Relaxed surfaces of Zr5Sn3Si (P63/mcm)

Miller indices refer to the conventional cell with roughly a = 8.7 Å, c = 5.9 Å. A slab's termination, or an adsorbate's site, needn't be the most stable one. Unless it was free, the lattice is the bulk crystal's, which may come from another functional.

A (10-10) slab with H added as an adsorbate (HSi2Sn6Zr10), relaxed in RPBE with the first 12 atoms held:
19
Lattice="5.9285 0 0 0 8.7531 0 0 0 20.9877" pbc="T T F"
Sn 1.482 2.586 6.185
Sn 4.446 6.167 6.185
Zr 0 0 6.801
Zr 2.964 0 6.801
Zr 4.446 3.27 7.289
Zr 1.482 5.483 7.289
Sn 4.446 0.978 9.244
Zr 1.482 2.113 9.244
Si 0 4.377 9.244
Si 2.964 4.377 9.244
Zr 4.446 6.64 9.244
Sn 1.482 7.775 9.244
Zr 4.446 3.264 11.194
Zr 1.482 5.525 11.245
Zr 0.016 8.723 11.675
Zr 2.949 8.723 11.675
Sn 1.482 2.56 12.294
Sn 4.446 6.144 12.287
H 1.482 7.359 12.358

A (10-10) slab with O added as an adsorbate (OSi2Sn6Zr10), relaxed in RPBE with the first 12 atoms held:
19
Lattice="5.9285 0 0 0 8.7531 0 0 0 20.9877" pbc="T T F"
Sn 1.482 2.586 6.185
Sn 4.446 6.167 6.185
Zr 0 0 6.801
Zr 2.964 0 6.801
Zr 4.446 3.27 7.289
Zr 1.482 5.483 7.289
Sn 4.446 0.978 9.244
Zr 1.482 2.113 9.244
Si 0 4.377 9.244
Si 2.964 4.377 9.244
Zr 4.446 6.64 9.244
Sn 1.482 7.775 9.244
Zr 1.482 5.516 11.181
Zr 4.446 3.171 11.289
Zr 2.989 0.101 11.731
Zr 5.904 0.101 11.731
Sn 1.482 2.725 12.267
Sn 4.446 6.226 12.254
O 4.446 1.426 12.515
